Relaxed point defects in Ga3In2P3Te3 (Cm)

Each is one defect in a periodic cell, named by the atoms that it adds and removes. Nearby atoms may have rearranged, and its site needn't be the most stable one. Unless it was free, the lattice is the bulk crystal's, which may come from another functional.

Te in place of one In atom (Ga15In9P15Te16, charge +1), relaxed in r2SCAN:
55
Lattice="-9.409 0 6.7012 0 12.4065 0 -8.3755 6.2032 -6.8408" pbc="T T T"
Ga -8.391 14.427 -6.787
P -8.205 6.205 -4.711
P -8.376 10.48 -4.497
P -8.34 14.368 -4.446
In -9.433 8.223 -3.815
Ga -9.636 12.438 -3.81
In -9.444 16.612 -3.768
Ga -6.107 6.129 -3.737
In -5.892 10.423 -3.729
In -5.867 14.397 -3.723
Te -12.879 6.181 -1.122
Te -5.767 6.181 -1.053
Te -9.293 12.448 -1.125
Te -9.605 8.155 -0.953
Te -13.164 10.461 -0.953
Te -2.197 12.352 -1.044
Te -2.472 4.21 -0.877
Te -9.61 4.261 -0.887
Te -6.032 10.449 -0.875
Te -13.175 14.343 -0.926
Te -6.05 14.336 -0.87
Te -2.582 7.977 -0.437
Ga -14.216 8.206 -0.167
Ga -10.66 10.419 -0.201
Ga -7.13 8.213 -0.08
Ga -10.689 14.421 -0.083
Ga -14.272 16.585 -0.127
Ga -3.564 1.968 -0.037
Ga -7.135 4.169 -0.044
Ga -3.559 10.352 0.026
P -10.554 6.211 1.982
P -14.069 12.4 2.017
P -3.414 6.218 2.147
P -10.608 10.56 2.148
P -6.953 12.429 2.076
P -14.242 4.238 2.233
P -14.292 8.119 2.203
P -3.555 1.949 2.318
P -7.15 4.27 2.306
P -7.112 8.149 2.278
P -10.665 14.349 2.278
P -3.571 10.49 2.373
In -8.177 2.011 3.023
In -11.768 4.171 2.967
In -4.636 4.191 3.025
Ga -8.394 6.232 2.969
In -8.132 10.399 2.992
Ga -11.958 12.427 2.955
Ga -4.832 12.431 3.015
In -4.625 8.233 3.06
Te -11.765 8.273 3.071
Te -8.086 6.227 5.661
Te -8.378 10.455 5.845
Te -8.338 1.934 5.89
Ga -9.397 4.193 6.689

Te in place of one In atom (Ga15In9P15Te16, charge +2, atomic moments summing to 0.5 μB), loosely relaxed in r2SCAN:
55
Lattice="-9.409 0 6.7012 0 12.4065 0 -8.3755 6.2032 -6.8408" pbc="T T T"
Ga -8.407 14.38 -6.747
P -8.186 6.239 -4.722
P -8.355 10.49 -4.502
P -8.294 14.411 -4.408
Ga -6.08 6.157 -3.758
In -9.43 8.244 -3.81
Ga -9.527 12.473 -3.78
In -5.869 10.441 -3.733
In -5.819 14.417 -3.715
In -9.426 16.655 -3.749
Te -12.9 6.176 -1.146
Te -5.798 6.167 -1.07
Te -9.299 12.418 -1.092
Te -9.622 8.128 -0.961
Te -13.163 10.496 -1.043
Te -2.194 12.269 -1.031
Te -2.47 4.146 -0.889
Te -9.64 4.251 -0.862
Te -6.026 10.422 -0.88
Te -13.205 14.327 -0.897
Te -6.06 14.311 -0.875
Te -2.642 7.81 -0.282
Ga -14.195 8.234 -0.218
Ga -10.693 10.38 -0.225
Ga -3.565 1.905 -0.062
Ga -7.155 4.148 -0.07
Ga -7.148 8.202 -0.087
Ga -10.705 14.401 -0.072
Ga -14.306 16.589 -0.136
Ga -3.579 10.277 0.06
P -10.568 6.265 1.962
P -14.05 12.411 2.005
P -10.642 10.499 2.142
P -6.975 12.431 2.06
P -14.228 4.26 2.221
P -3.33 6.372 2.194
P -14.214 8.152 2.176
P -3.549 1.973 2.289
P -7.161 4.293 2.279
P -7.108 8.156 2.273
P -10.667 14.336 2.288
P -3.556 10.538 2.388
In -4.637 4.23 2.895
In -8.173 2.021 3.029
In -11.758 4.181 2.952
Ga -8.403 6.255 2.973
In -8.143 10.392 3
Ga -11.958 12.4 2.977
Ga -4.852 12.468 2.999
Te -11.771 8.288 3.11
In -4.655 8.344 3.122
Te -8.092 6.211 5.664
Te -8.428 10.419 5.85
Te -8.334 1.911 5.897
Ga -9.398 4.173 6.682

Ga in place of one P atom (Ga16In10P14Te15, charge -1, atomic moments summing to 0.6 μB), relaxed in r2SCAN:
55
Lattice="-9.409 0 6.7012 0 12.4065 0 -8.3755 6.2032 -6.8408" pbc="T T T"
Ga -8.372 10.395 -6.81
P -8.211 6.222 -4.69
P -8.384 14.31 -4.486
Ga -8.335 10.508 -4.403
Ga -6.077 6.229 -3.781
In -5.856 10.389 -3.786
Ga -9.767 12.407 -3.76
In -5.874 14.391 -3.769
In -9.414 16.592 -3.785
In -9.496 8.217 -3.722
Te -12.884 6.181 -1.139
Te -5.771 6.217 -1.068
Te -9.363 12.443 -1.068
Te -2.194 12.405 -0.982
Te -9.589 4.245 -0.927
Te -2.5 4.238 -0.899
Te -2.472 8.144 -0.864
Te -13.159 10.447 -0.943
Te -5.984 10.452 -0.884
Te -6.054 14.348 -0.898
Te -13.178 14.356 -0.915
Te -9.618 8.149 -0.843
Ga -7.108 4.19 -0.064
Ga -14.241 8.198 -0.12
Ga -7.113 8.249 -0.056
Ga -10.689 10.413 -0.058
Ga -14.263 16.602 -0.106
Ga -3.573 2.024 -0.026
Ga -3.549 10.374 0.009
Ga -10.704 14.435 -0.032
P -10.515 6.18 2.038
P -6.964 12.383 2.048
P -3.48 6.259 2.117
P -13.988 12.418 2.062
P -14.251 4.261 2.242
P -14.171 8.131 2.233
P -3.6 1.932 2.335
P -7.112 4.268 2.286
P -7.143 8.162 2.296
P -10.682 10.472 2.297
P -10.648 14.368 2.312
P -3.54 10.465 2.359
In -8.141 2.009 2.982
In -11.757 4.192 2.981
In -4.628 4.203 3.025
Ga -8.394 6.208 2.961
In -11.706 8.194 2.964
In -8.197 10.401 3
Ga -11.906 12.431 3.006
Ga -4.857 12.397 2.995
In -4.674 8.252 3.064
Te -8.048 6.2 5.618
Te -8.319 1.942 5.808
Te -8.363 10.445 5.872
Ga -9.402 8.17 6.691

Ga in place of one Te atom (Ga16In10P15Te14, charge +1), loosely relaxed in r2SCAN:
55
Lattice="-9.409 0 6.7012 0 12.4065 0 -8.3755 6.2032 -6.8408" pbc="T T T"
Ga -8.38 14.491 -6.824
P -8.163 6.167 -4.608
P -8.381 10.486 -4.519
P -8.374 14.343 -4.468
In -9.457 8.199 -4.142
Ga -9.674 12.395 -3.776
In -5.874 14.451 -3.765
In -9.474 16.568 -3.805
Ga -6.015 6.236 -3.719
In -5.901 10.43 -3.707
Te -12.747 6.372 -1.134
Te -9.396 12.175 -1.073
Te -2.452 4.27 -0.987
Te -5.68 6.116 -1.04
Te -2.291 12.385 -1.01
Te -13.152 14.42 -0.975
Te -9.578 4.168 -0.937
Te -6.239 10.254 -0.879
Te -13.254 10.556 -0.915
Te -6.083 14.265 -0.904
Te -2.509 8.165 -0.793
Ga -3.603 2.057 -0.093
Ga -7.089 4.126 -0.074
Ga -7.378 7.902 -0.113
Ga -14.272 8.296 -0.11
Ga -10.666 14.284 -0.119
Ga -14.156 16.682 -0.148
Ga -9.921 7.728 0.01
Ga -10.841 10.083 -0.008
Ga -3.724 10.379 -0.047
P -14.076 12.429 2.039
P -3.399 6.22 2.094
P -10.451 6.428 2.106
P -6.932 12.439 2.095
P -14.202 4.307 2.203
P -10.654 14.38 2.236
P -3.596 2.009 2.278
P -7.123 4.281 2.291
P -14.233 8.194 2.253
P -7.085 8.171 2.262
P -3.576 10.496 2.307
P -10.689 10.553 2.32
In -11.708 4.238 2.809
In -8.167 2.033 3.001
Ga -8.284 6.272 3.01
In -4.612 8.238 2.999
In -8.171 10.411 2.968
Ga -4.803 12.445 2.982
Ga -11.961 12.474 2.979
In -4.642 4.254 3.066
In -11.789 8.382 3.092
Te -8.067 6.261 5.697
Te -8.286 10.516 5.841
Te -8.375 1.946 5.863
Ga -9.412 4.219 6.653

Ga in place of one Te atom (Ga16In10P15Te14, charge +3), relaxed in r2SCAN:
55
Lattice="-9.409 0 6.7012 0 12.4065 0 -8.3755 6.2032 -6.8408" pbc="T T T"
P -8.164 6.205 -4.657
P -8.391 10.507 -4.495
P -8.365 14.371 -4.498
In -9.454 8.22 -4.135
In -9.482 16.604 -3.933
Ga -9.671 12.445 -3.838
In -5.873 14.437 -3.777
Ga -6.04 6.234 -3.723
In -5.915 10.437 -3.71
Te -12.755 6.36 -1.112
Te -16.404 12.437 -1.121
Te -9.32 12.457 -1.091
Te -9.485 4.225 -1.003
Te -5.758 6.232 -1.024
Te -13.178 10.472 -1.015
Te -2.268 12.336 -1.036
Te -13.181 14.407 -0.972
Te -2.504 4.282 -0.909
Te -2.478 8.133 -0.867
Te -6.278 10.299 -0.873
Te -6.05 14.292 -0.915
Ga -17.76 14.499 -0.155
Ga -3.566 2.01 -0.106
Ga -9.967 6.801 -0.063
Ga -7.423 8.011 -0.058
Ga -14.264 8.281 -0.056
Ga -3.72 10.335 -0.084
Ga -14.161 16.66 -0.103
Ga -7.003 4.145 -0.046
Ga -10.752 14.45 -0.039
Ga -10.894 10.756 0.055
P -14.091 12.413 2.008
P -3.393 6.249 2.052
P -6.914 12.437 2.106
P -14.227 4.298 2.241
P -10.479 6.278 2.221
P -3.581 1.986 2.261
P -7.109 4.268 2.303
P -14.248 8.195 2.283
P -7.141 8.161 2.283
P -10.651 10.522 2.325
P -3.597 10.47 2.273
P -10.656 14.356 2.295
In -11.77 4.155 2.941
In -4.604 4.248 2.946
In -8.151 2.023 3.018
In -4.634 8.227 2.984
In -11.793 8.333 3.02
In -8.129 10.426 3.008
Ga -4.776 12.437 2.952
Ga -11.997 12.459 2.983
Ga -8.279 6.23 3.058
Te -8.352 1.963 5.875
Te -8.278 10.549 5.867
Ga -9.424 4.228 6.678

Ga in place of one Te atom (Ga16In10P15Te14, charge -1), relaxed in r2SCAN:
55
Lattice="-9.409 0 6.7012 0 12.4065 0 -8.3755 6.2032 -6.8408" pbc="T T T"
Ga -8.4 10.384 -6.808
P -8.22 6.206 -4.735
P -8.421 10.414 -4.461
P -8.389 14.331 -4.482
Ga -6.121 6.207 -3.756
Ga -9.657 12.372 -3.785
In -5.889 14.437 -3.774
In -9.431 16.603 -3.828
In -5.931 10.402 -3.719
In -9.489 8.126 -3.62
Te -5.722 6.163 -1.051
Te -12.844 6.289 -1.13
Te -9.391 12.336 -1.068
Ga -9.451 8.425 -1.031
Te -2.247 12.4 -1.012
Te -2.482 4.231 -0.889
Te -9.576 4.267 -0.946
Te -6.12 10.348 -0.862
Te -13.235 10.51 -0.909
Te -6.089 14.308 -0.914
Te -13.147 14.403 -0.925
Te -2.504 8.166 -0.838
Ga -7.1 4.17 -0.066
Ga -14.278 8.256 -0.099
Ga -10.664 14.41 -0.08
Ga -14.209 16.655 -0.119
Ga -3.612 2.01 -0.039
Ga -7.291 8.047 -0.024
Ga -0.015 8.229 0.005
Ga -10.756 10.197 -0.036
Ga -3.641 10.392 -0.024
P -10.494 6.281 2.022
P -3.41 6.191 2.133
P -14.09 12.404 2.053
P -6.978 12.405 2.099
P -14.224 4.29 2.237
P -3.572 1.944 2.303
P -7.124 4.261 2.299
P -7.089 8.126 2.339
P -14.252 8.155 2.261
P -10.714 10.503 2.312
P -3.573 10.469 2.335
P -10.679 14.375 2.279
In -11.719 4.245 2.93
In -8.185 2.016 3.016
Ga -8.381 6.219 2.992
In -4.613 8.208 3.049
In -11.756 8.253 2.998
In -8.202 10.367 2.969
Ga -11.966 12.431 2.981
Ga -4.844 12.431 2.991
In -4.628 4.175 3.066
Te -8.088 6.207 5.698
Te -8.321 10.462 5.846
Te -8.38 1.934 5.877

Ga in place of one Te atom (Ga16In10P15Te14, charge -3), loosely relaxed in r2SCAN:
55
Lattice="-9.409 0 6.7012 0 12.4065 0 -8.3755 6.2032 -6.8408" pbc="T T T"
Ga -8.397 10.364 -6.77
P -8.202 6.274 -4.678
P -8.375 14.345 -4.513
P -8.408 10.395 -4.423
Ga -6.084 6.197 -3.755
Ga -9.619 12.372 -3.795
In -5.872 14.447 -3.769
In -9.391 16.635 -3.838
In -5.917 10.421 -3.709
In -9.431 8.122 -3.297
Te -12.84 6.242 -1.077
Te -5.732 6.206 -1.056
Te -9.346 12.313 -1.123
Te -2.226 12.465 -1.029
Te -2.467 4.238 -0.874
Te -9.594 4.26 -0.942
Te -2.517 8.163 -0.897
Te -6.081 10.352 -0.868
Te -13.159 10.502 -0.924
Te -6.084 14.335 -0.9
Te -13.143 14.399 -0.93
Ga -9.857 7.738 -0.67
Ga -7.483 8.128 -0.156
Ga -7.103 4.212 -0.094
Ga -14.231 8.276 -0.106
Ga -10.582 10.025 -0.148
Ga -10.617 14.373 -0.122
Ga -14.258 16.644 -0.136
Ga -3.605 2.039 0.018
Ga -0.045 8.196 -0.028
Ga -3.611 10.425 -0.044
P -10.462 6.337 1.865
P -3.385 6.205 2.129
P -14.07 12.417 2.055
P -6.939 12.412 2.133
P -14.199 4.285 2.221
P -10.676 10.542 2.237
P -7.106 4.286 2.273
P -14.226 8.171 2.255
P -7.06 8.164 2.262
P -3.535 10.483 2.332
P -10.658 14.394 2.252
P -3.503 1.947 2.36
In -11.659 4.299 2.908
Ga -8.361 6.273 2.913
In -11.709 8.305 2.929
In -8.169 2.036 3
In -4.608 8.224 3.036
In -8.194 10.369 2.968
Ga -11.931 12.444 2.966
Ga -4.798 12.448 3.017
In -4.604 4.174 3.061
Te -8.111 6.187 5.648
Te -8.335 1.936 5.869
Te -8.38 10.44 5.852

Ga in place of one Te atom (Ga16In10P15Te14, charge +2, atomic moments summing to 0.6 μB), loosely relaxed in r2SCAN:
55
Lattice="-9.409 0 6.7012 0 12.4065 0 -8.3755 6.2032 -6.8408" pbc="T T T"
Ga -8.353 14.477 -6.818
P -8.17 6.164 -4.64
P -8.391 10.482 -4.515
P -8.373 14.335 -4.463
In -9.461 8.194 -4.152
Ga -9.674 12.394 -3.779
In -5.874 14.446 -3.773
In -9.464 16.57 -3.82
Ga -6.03 6.237 -3.742
In -5.912 10.421 -3.723
Te -5.73 6.16 -1.054
Te -12.771 6.37 -1.129
Te -9.369 12.233 -1.071
Te -2.493 4.274 -0.97
Te -2.284 12.373 -1.05
Te -13.161 14.413 -0.975
Te -9.573 4.236 -0.945
Te -6.221 10.304 -0.882
Te -13.208 10.507 -0.931
Te -6.1 14.28 -0.918
Te -2.495 8.146 -0.791
Ga -3.615 2.036 -0.11
Ga -7.085 4.143 -0.069
Ga -7.312 8.001 -0.059
Ga -14.297 8.284 -0.096
Ga -10.686 14.344 -0.105
Ga -14.165 16.676 -0.144
Ga -9.954 7.61 0.03
Ga -10.785 10.167 -0.022
Ga -3.692 10.372 -0.045
P -14.092 12.417 2.013
P -3.396 6.224 2.088
P -6.93 12.436 2.1
P -14.21 4.303 2.206
P -10.458 6.396 2.153
P -10.656 14.375 2.245
P -3.594 1.997 2.262
P -7.12 4.275 2.29
P -14.237 8.189 2.258
P -7.098 8.167 2.3
P -10.672 10.522 2.31
P -3.567 10.494 2.305
In -11.731 4.217 2.84
Ga -11.977 12.465 2.943
In -8.166 2.029 3.004
In -4.635 4.247 3.028
Ga -8.281 6.247 3.031
In -4.6 8.242 2.999
In -8.162 10.42 2.995
Ga -4.797 12.442 2.976
In -11.796 8.367 3.097
Te -8.026 6.234 5.709
Te -8.395 1.951 5.863
Te -8.295 10.516 5.854
Ga -9.428 4.228 6.657

In in place of one P atom (Ga15In11P14Te15, charge -2), loosely relaxed in r2SCAN:
55
Lattice="-9.409 0 6.7012 0 12.4065 0 -8.3755 6.2032 -6.8408" pbc="T T T"
Ga -8.385 10.417 -6.802
Ga -8.371 14.407 -6.791
In -8.187 6.202 -5.15
P -8.387 10.515 -4.466
P -8.388 14.31 -4.448
Ga -5.997 6.214 -3.813
In -9.469 8.23 -3.836
In -5.891 10.395 -3.781
Ga -9.644 12.408 -3.781
In -5.89 14.426 -3.759
In -9.491 16.587 -3.845
Te -12.886 6.208 -1.118
Te -9.334 12.4 -1.063
Te -5.737 6.205 -1.024
Te -9.624 4.218 -0.932
Te -2.476 4.218 -0.854
Te -9.625 8.18 -0.937
Te -6.052 10.438 -0.911
Te -13.153 10.48 -0.929
Te -2.194 12.405 -0.937
Te -13.145 14.346 -0.941
Te -6.056 14.373 -0.891
Te -2.47 8.175 -0.839
Ga -7.15 4.221 -0.074
Ga -14.187 8.237 -0.06
Ga -7.15 8.19 -0.09
Ga -14.188 16.582 -0.067
Ga -3.599 2.009 0.042
Ga -10.675 10.387 -0.02
Ga -3.602 10.388 0.029
Ga -10.666 14.412 -0.018
P -10.552 6.203 2.041
P -14.087 12.416 2.039
P -3.392 6.201 2.122
P -6.97 12.406 2.094
P -14.133 4.22 2.274
P -7.146 4.29 2.278
P -7.138 8.107 2.259
P -14.121 8.194 2.28
P -10.646 10.517 2.333
P -10.647 14.296 2.337
P -3.65 1.989 2.382
P -3.663 10.417 2.371
Ga -8.426 6.201 2.921
In -8.151 2.021 3.033
In -11.673 4.14 2.972
In -4.674 4.233 3.034
In -4.673 8.169 3.024
In -11.664 8.264 2.989
In -8.145 10.369 3.008
Ga -11.986 12.407 3.037
Ga -4.864 12.408 3.011
Te -8.081 6.207 5.645
Te -8.317 1.953 5.905
Te -8.303 10.451 5.878

In in place of one P atom (Ga15In11P14Te15, charge -1, atomic moments summing to 0.5 μB), loosely relaxed in r2SCAN:
55
Lattice="-9.409 0 6.7012 0 12.4065 0 -8.3755 6.2032 -6.8408" pbc="T T T"
Ga -8.386 10.429 -6.804
Ga -8.386 14.396 -6.792
In -8.17 6.205 -4.967
P -8.377 10.538 -4.468
P -8.379 14.284 -4.453
In -9.523 8.311 -3.877
In -9.525 16.512 -3.856
Ga -5.886 6.203 -3.831
In -5.882 10.392 -3.755
Ga -9.665 12.408 -3.781
In -5.883 14.415 -3.746
Te -12.876 6.204 -1.109
Te -5.752 6.204 -1.058
Te -9.332 12.401 -1.077
Te -9.623 4.229 -0.95
Te -9.622 8.176 -0.973
Te -2.243 12.408 -0.967
Te -2.479 4.234 -0.852
Te -16.697 8.162 -0.911
Te -13.158 10.474 -0.933
Te -6.074 10.453 -0.897
Te -13.156 14.34 -0.938
Te -6.079 14.362 -0.888
Te -16.694 16.66 -0.905
Te -2.481 8.168 -0.841
Ga -7.154 4.212 -0.077
Ga -14.186 8.234 -0.068
Ga -7.156 8.2 -0.088
Ga -10.674 10.386 -0.053
Ga -10.67 14.417 -0.052
Ga -14.185 16.578 -0.068
Ga -3.619 2.025 0.015
Ga -3.619 10.381 0.015
P -10.532 6.201 2.039
P -3.409 6.202 2.116
P -14.062 12.406 2.056
P -6.957 12.404 2.11
P -14.099 4.199 2.275
P -7.158 4.28 2.283
P -7.156 8.128 2.274
P -14.095 8.204 2.274
P -10.634 10.498 2.308
P -10.633 14.307 2.306
P -3.67 1.996 2.358
P -3.671 10.411 2.359
Ga -8.42 6.205 2.94
In -8.153 2.009 3.031
In -11.647 4.146 2.986
In -4.686 4.235 3.035
In -4.685 8.17 3.03
In -11.646 8.251 2.995
In -8.153 10.394 3.033
Ga -11.946 12.403 2.999
Ga -4.849 12.404 3.028
Te -8.073 6.211 5.652

In in place of one Te atom (Ga15In11P15Te14, charge +1), relaxed in r2SCAN:
55
Lattice="-9.409 0 6.7012 0 12.4065 0 -8.3755 6.2032 -6.8408" pbc="T T T"
P -8.17 6.19 -4.577
P -8.384 10.488 -4.497
P -8.379 14.348 -4.473
In -9.472 8.211 -4.073
Ga -9.678 12.41 -3.78
In -5.879 14.441 -3.759
In -9.473 16.574 -3.812
Ga -6.009 6.228 -3.712
In -5.898 10.418 -3.71
Te -12.807 6.335 -1.15
Te -9.397 12.223 -1.078
Te -2.441 4.258 -0.956
Te -5.606 6.089 -1.048
Te -2.273 12.397 -1.007
Te -13.146 14.409 -0.971
Te -9.565 4.2 -0.94
Te -6.205 10.273 -0.877
Te -13.298 10.572 -0.919
Te -6.079 14.271 -0.897
Te -2.516 8.181 -0.805
In -9.927 7.619 -0.185
Ga -3.597 2.054 -0.073
Ga -7.072 4.142 -0.075
Ga -7.254 7.913 -0.127
Ga -14.274 8.294 -0.111
Ga -10.858 10.146 -0.061
Ga -10.672 14.315 -0.099
Ga -14.187 16.647 -0.137
Ga -0.017 8.269 0.01
Ga -3.699 10.399 -0.043
P -14.077 12.422 2.045
P -3.405 6.217 2.096
P -10.467 6.376 2.149
P -6.947 12.433 2.084
P -14.211 4.294 2.211
P -14.227 8.182 2.249
P -3.607 2.006 2.296
P -7.127 4.278 2.289
P -7.08 8.158 2.266
P -10.695 10.542 2.29
P -3.576 10.494 2.311
P -10.658 14.375 2.251
In -11.721 4.221 2.849
In -8.169 2.031 3.006
Ga -8.292 6.26 3.018
In -4.613 8.235 3.004
In -8.181 10.4 2.95
Ga -4.819 12.438 2.968
Ga -11.958 12.459 2.978
In -4.653 4.254 3.073
In -11.78 8.367 3.071
Te -8.063 6.254 5.71
Te -8.303 10.496 5.835
Te -8.373 1.935 5.87
Ga -9.403 4.202 6.674

In in place of one Te atom (Ga15In11P15Te14, charge +3), loosely relaxed in r2SCAN:
55
Lattice="-9.409 0 6.7012 0 12.4065 0 -8.3755 6.2032 -6.8408" pbc="T T T"
P -8.17 6.184 -4.678
P -8.391 10.48 -4.489
P -8.358 14.338 -4.497
In -9.463 8.194 -4.088
In -9.448 16.574 -3.891
Ga -6.036 6.233 -3.776
Ga -9.666 12.418 -3.824
In -5.872 14.43 -3.767
In -5.902 10.421 -3.747
Te -12.849 6.315 -1.152
Te -5.755 6.199 -1.068
Te -16.362 12.403 -1.13
Te -9.314 12.381 -1.091
Te -2.23 12.37 -1.056
Te -9.52 4.255 -0.99
Te -13.147 10.443 -0.983
Te -13.162 14.391 -0.96
Te -2.509 4.278 -0.91
Te -6.16 10.397 -0.889
Te -6.05 14.311 -0.91
Te -2.474 8.14 -0.826
In -10.007 7.177 -0.243
Ga -17.742 14.442 -0.153
Ga -3.568 2.015 -0.091
Ga -14.293 8.267 -0.083
Ga -3.627 10.371 -0.055
Ga -10.718 14.426 -0.058
Ga -14.193 16.622 -0.1
Ga -7.045 4.15 -0.043
Ga -7.102 8.131 -0.001
Ga -10.79 10.534 0.011
P -14.078 12.415 2.006
P -3.395 6.235 2.072
P -6.94 12.43 2.071
P -14.214 4.285 2.241
P -10.48 6.294 2.209
P -3.589 1.971 2.275
P -7.112 4.27 2.301
P -14.228 8.183 2.257
P -7.111 8.163 2.329
P -10.653 10.489 2.318
P -3.56 10.482 2.297
P -10.653 14.37 2.277
In -11.749 4.179 2.928
Ga -4.806 12.423 2.937
In -8.153 2.022 3.006
In -4.613 4.235 2.973
Ga -8.297 6.219 3.042
In -4.59 8.238 3.013
In -8.142 10.431 3.013
Ga -11.973 12.455 2.953
In -11.782 8.309 3.056
Te -8.378 1.962 5.862
Te -8.301 10.507 5.872
Ga -9.429 4.226 6.68

In in place of one Te atom (Ga15In11P15Te14, charge -1), loosely relaxed in r2SCAN:
55
Lattice="-9.409 0 6.7012 0 12.4065 0 -8.3755 6.2032 -6.8408" pbc="T T T"
Ga -8.402 10.365 -6.785
P -8.183 6.192 -4.763
P -8.383 14.317 -4.492
P -8.427 10.379 -4.431
In -9.41 16.598 -3.862
Ga -6.095 6.2 -3.762
Ga -9.648 12.354 -3.779
In -5.883 14.441 -3.788
In -5.933 10.396 -3.708
In -9.503 8.062 -3.598
Te -12.84 6.318 -1.152
Te -5.662 6.126 -1.062
Te -9.398 12.277 -1.061
Te -9.566 4.225 -0.968
Te -2.259 12.42 -0.987
Te -2.458 4.25 -0.924
Te -6.16 10.307 -0.854
Te -13.302 10.57 -0.914
Te -6.102 14.291 -0.934
Te -13.139 14.403 -0.921
In -9.735 8.007 -0.795
Te -2.513 8.176 -0.842
Ga -3.628 2.048 -0.064
Ga -7.085 4.164 -0.084
Ga -14.278 8.288 -0.104
Ga -10.657 14.368 -0.079
Ga -14.201 16.657 -0.126
Ga -7.256 7.982 -0.003
Ga -0.023 8.23 -0.004
Ga -10.842 10.21 0.008
Ga -3.67 10.4 -0.039
P -10.465 6.356 1.964
P -3.394 6.201 2.128
P -14.079 12.402 2.069
P -6.968 12.42 2.095
P -14.199 4.292 2.223
P -3.57 1.975 2.273
P -7.12 4.276 2.283
P -14.239 8.16 2.253
P -3.56 10.482 2.318
P -10.708 10.556 2.346
P -10.666 14.394 2.277
P -7.046 8.139 2.368
In -11.686 4.28 2.879
In -8.171 2.033 3.015
Ga -8.358 6.243 2.977
In -11.749 8.303 2.999
In -8.184 10.378 2.967
Ga -11.965 12.467 3.02
Ga -4.823 12.456 2.953
In -4.626 4.195 3.067
In -4.579 8.221 3.059
Te -8.117 6.203 5.689
Te -8.319 10.465 5.843
Te -8.377 1.925 5.873

In in place of one Te atom (Ga15In11P15Te14, charge +2, atomic moments summing to 0.6 μB), relaxed in r2SCAN:
55
Lattice="-9.409 0 6.7012 0 12.4065 0 -8.3755 6.2032 -6.8408" pbc="T T T"
P -8.158 6.189 -4.621
P -8.385 10.488 -4.499
P -8.362 14.346 -4.478
In -9.462 8.206 -4.101
Ga -9.665 12.416 -3.789
In -5.867 14.434 -3.766
In -9.454 16.579 -3.849
Ga -6.01 6.232 -3.737
In -5.898 10.418 -3.726
Te -5.662 6.144 -1.055
Te -12.825 6.342 -1.145
Te -9.351 12.285 -1.082
Te -16.387 12.432 -1.124
Te -9.54 4.26 -0.963
Te -2.254 12.38 -1.048
Te -13.143 14.412 -0.972
Te -2.477 4.266 -0.941
Te -6.185 10.324 -0.88
Te -13.211 10.514 -0.947
Te -6.077 14.282 -0.907
Te -2.483 8.155 -0.809
In -9.964 7.452 -0.172
Ga -3.589 2.03 -0.094
Ga -7.052 4.15 -0.068
Ga -7.195 8.012 -0.056
Ga -14.291 8.294 -0.097
Ga -10.771 10.222 -0.067
Ga -3.66 10.382 -0.052
Ga -10.682 14.369 -0.087
Ga -17.756 14.466 -0.133
Ga -14.186 16.646 -0.126
P -14.077 12.414 2.016
P -3.391 6.224 2.086
P -6.938 12.432 2.081
P -14.206 4.29 2.219
P -10.464 6.345 2.193
P -3.594 1.987 2.276
P -7.112 4.274 2.288
P -14.222 8.185 2.254
P -7.086 8.158 2.307
P -10.664 10.509 2.281
P -3.561 10.495 2.299
P -10.648 14.373 2.257
In -11.729 4.2 2.88
Ga -11.957 12.449 2.941
In -8.155 2.029 3.005
In -4.63 4.243 3.025
Ga -8.282 6.235 3.038
In -4.59 8.241 3.001
In -8.16 10.415 2.978
Ga -4.808 12.433 2.958
In -11.776 8.35 3.075
Te -8.299 10.508 5.847
Te -8.382 1.948 5.865
Ga -9.414 4.219 6.672
